Relaxed structures: GaAs0.6875Sb0.3125/AlAs0.9375Sb0.0625 on AlAs0.9375Sb0.0625(001)

Each layer is strained to the substrate's lattice, and an alloy is one quasirandom cell.

Bulk GaAs0.6875Sb0.3125, strained in its (001) plane (11 As, 16 Ga and 5 Sb atoms), relaxed in r2SCAN+rVV10:
32
Lattice="8.0568 0 0 0 8.0568 0 0 0 11.7614" pbc="T T T"
Ga 0.111 0.091 0.745
Ga 0.003 3.949 0.811
Ga 3.903 8.053 0.846
Ga 4.034 4.024 0.91
As 1.982 0.017 2.294
Sb 6.059 0.006 2.261
As 1.996 4.013 2.281
As 6.066 4.006 2.294
Ga 2.009 2.008 3.706
Ga 1.995 6.05 3.684
Ga 6.043 2.083 3.794
Ga 6.059 5.958 3.775
As 0.026 2.013 5.148
As 3.997 2.013 5.141
As 0.029 6.042 5.149
As 3.999 6.041 5.141
Ga 0.09 4.027 6.518
Ga 3.93 4.013 6.531
Ga 0.005 0.001 6.573
Ga 4.023 0.015 6.584
As 2.002 0.015 8.007
As 6.057 0.032 8.006
As 1.997 4.005 7.998
Sb 6.05 4.019 8.026
Ga 2.012 6.023 9.362
Ga 1.947 2.026 9.454
Ga 6.038 6.156 9.475
Ga 6.14 1.927 9.566
As 0.049 2.021 11.022
Sb 4.007 2.016 11.036
Sb 0.034 6.043 11.017
Sb 3.989 6.034 11.029

A superlattice of the two layers (24 Al, 41 As, 24 Ga and 7 Sb atoms), relaxed in r2SCAN:
96
Lattice="8.0568 0 0 0 8.0568 0 0 0 34.7387" pbc="T T T"
Ga 0.075 8.042 0.735
Ga 3.946 8.054 0.707
Ga 0.003 4.043 0.837
Ga 4.026 4.03 0.814
As 2.021 8.05 2.201
Sb 6.03 8.045 2.244
As 2.023 4.037 2.251
As 6.035 4.034 2.264
Ga 2.017 1.996 3.637
Ga 2.029 6.063 3.66
Ga 6.039 2.092 3.751
Ga 6.029 5.958 3.775
As 0.034 2.011 5.101
As 3.993 2.011 5.112
As 0.035 6.047 5.111
As 3.994 6.045 5.164
Ga 0.006 0.003 6.549
Ga 0.094 4.027 6.488
Ga 3.928 4.002 6.532
Ga 4.022 0.027 6.589
As 1.995 0.02 8.007
As 6.064 0.035 8.007
As 1.991 4.002 7.998
Sb 6.059 4.014 8.023
Ga 2.011 6.025 9.369
Ga 1.943 2.026 9.466
Ga 6.042 6.156 9.484
Ga 6.145 1.924 9.579
As 0.051 2.018 11.047
Sb 0.038 6.047 11.039
Sb 3.988 6.041 11.047
Sb 4.005 2.01 11.055
Ga 0.118 0.093 12.547
Ga 0.002 3.947 12.599
Ga 3.894 8.055 12.649
Ga 4.035 4.023 12.691
As 1.979 0.019 14.126
Sb 6.061 0.012 14.06
As 1.996 4.009 14.072
As 6.068 4.001 14.083
Ga 2.011 2.031 15.541
Ga 1.988 6.025 15.506
Ga 6.044 2.087 15.605
Ga 6.07 5.954 15.564
As 4.015 6.021 16.933
As 0.015 2.034 16.997
As 4.011 2.034 16.986
As 0.015 6.018 16.988
Al 0.018 4.029 18.421
Al 4.009 4.042 18.393
Al 4.027 8.042 18.354
Al 0.001 8.052 18.379
As 2.024 4.036 19.835
As 6.033 4.036 19.801
As 2.023 8.046 19.791
As 6.033 8.047 19.787
Al 2.029 2.004 21.215
Al 6.026 2.011 21.203
Al 6.039 6.044 21.228
Al 2.017 6.051 21.241
As 8.053 2.01 22.594
As 4.03 2.01 22.651
As 4.031 6.046 22.662
As 8.053 6.045 22.65
Al 8.054 0.027 24.037
Al 8.055 4 24.033
Al 4.029 0.002 24.08
Al 4.028 4.025 24.076
As 1.992 0.024 25.475
As 6.062 0.024 25.474
As 1.992 4.004 25.475
As 6.062 4.003 25.475
Al 1.914 6.043 26.85
Al 6.141 6.045 26.846
Al 2.006 2.013 26.941
Al 6.048 2.011 26.938
As 4.03 2.008 28.366
As 8.053 2.009 28.369
Sb 4.03 6.048 28.368
As 8.053 6.047 28.372
Al 8.056 0.007 29.809
Al 8.046 4.022 29.788
Al 4.027 0.098 29.901
Al 4.037 3.929 29.878
As 1.989 4.008 31.226
As 1.989 0.02 31.278
As 6.066 0.02 31.28
As 6.066 4.008 31.266
Al 2.011 6.015 32.646
Al 1.987 2.041 32.686
Al 6.068 2.02 32.715
Al 6.044 6.037 32.675
As 0.014 2.04 34.134
As 4.013 2.041 34.08
As 0.014 6.016 34.081
As 4.013 6.015 34.071
